Relaxed structures from a DFT study of the aqueous cleavage of the Si-C bond of Si(OH)3-CH(SiH3)2 (a cluster model of SiC or SiCO) by OH⁻; 3 further explicit waters

They can include metastable forms and fragments. Learned potentials proposed many of the starting structures.

The reactants' complex (1 C, 17 H, 7 O and 3 Si atoms, charge -1, singlet), relaxed in B3LYP-D4 in a continuum of water:
28
pbc="F F F"
O 0.368 0.047 -1.598
Si -0.574 0.784 -0.538
O -2.128 1.019 -1.081
O -0.102 2.338 -0.195
C -0.675 -0.193 1.08
Si 0.922 -1.076 1.493
Si -1.316 0.814 2.52
O 2.921 0.496 -1.626
O 2.63 2.59 0.083
O -0.512 -2.305 -2.279
O -3.085 -1.464 -1.896
H 1.927 0.276 -1.618
H -2.572 0.188 -1.372
H 0.866 2.474 -0.054
H -1.42 -0.994 0.909
H 2.074 -0.137 1.479
H 1.205 -2.178 0.539
H 0.87 -1.674 2.857
H -2.474 1.665 2.141
H -0.254 1.705 3.06
H -1.757 -0.068 3.636
H 3.355 -0.268 -1.217
H 2.847 1.818 -0.505
H 2.88 2.3 0.973
H -0.2 -2.929 -1.607
H -0.119 -1.407 -2.007
H -3.482 -1.943 -1.153
H -2.193 -1.88 -2.024

The products' complex (1 C, 17 H, 7 O and 3 Si atoms, charge -1, singlet), relaxed in B3LYP-D4 in a continuum of water:
28
pbc="F F F"
O 3.347 0.676 1.522
Si 1.992 0.289 0.636
O 2.592 -0.755 -0.515
O 1.499 1.621 -0.206
C -1.541 -0.085 -1.191
Si -1.464 -1.941 -0.98
Si -0.783 0.605 -2.754
O 0.891 -0.325 1.591
O -1.258 0.879 2.37
O 0.805 -2.878 2.193
O -0.674 2.987 0.769
H 4.079 1.089 1.04
H -2.597 0.234 -1.14
H 0.726 2.131 0.14
H -1.025 0.369 -0.33
H -0.062 -2.424 -1.082
H -2.256 -2.625 -2.038
H -2.007 -2.355 0.339
H 0.605 0.106 -2.94
H -0.749 2.09 -2.732
H -1.573 0.184 -3.943
H 1.971 -1.043 -1.2
H -0.424 0.381 2.064
H -2.003 0.355 2.04
H 1.384 -2.988 2.961
H 0.864 -1.898 1.965
H -1.332 3.062 0.062
H -1.008 2.259 1.358

An intermediate (1 C, 17 H, 7 O and 3 Si atoms, charge -1, singlet), relaxed in B3LYP-D4 in a continuum of water:
28
pbc="F F F"
O -0.219 -0.463 -2.64
Si -0.319 0.021 -1.009
O -1.409 -1.382 -0.72
O -1.561 1.044 -0.448
C 0.985 -0.619 0.216
Si 0.219 -1.342 1.758
Si 2.132 -1.839 -0.604
O 1.825 2.899 0.598
O -3.749 -0.908 0.399
O -0.78 2.674 1.675
O 0.677 1.483 -1.35
H 0.393 0.09 -3.145
H -1.141 -2.2 -1.158
H -2.376 0.585 -0.181
H 1.64 0.209 0.535
H 1.188 -1.245 2.889
H -0.106 -2.787 1.615
H -1.011 -0.635 2.195
H 2.921 -1.203 -1.694
H 3.108 -2.41 0.367
H 1.384 -2.983 -1.189
H 2.029 3.77 0.226
H -2.899 -1.245 0.001
H -3.622 -0.985 1.356
H 0.151 2.851 1.422
H -1.103 2.106 0.938
H 0.207 2.139 -1.887
H 1.435 2.376 -0.162
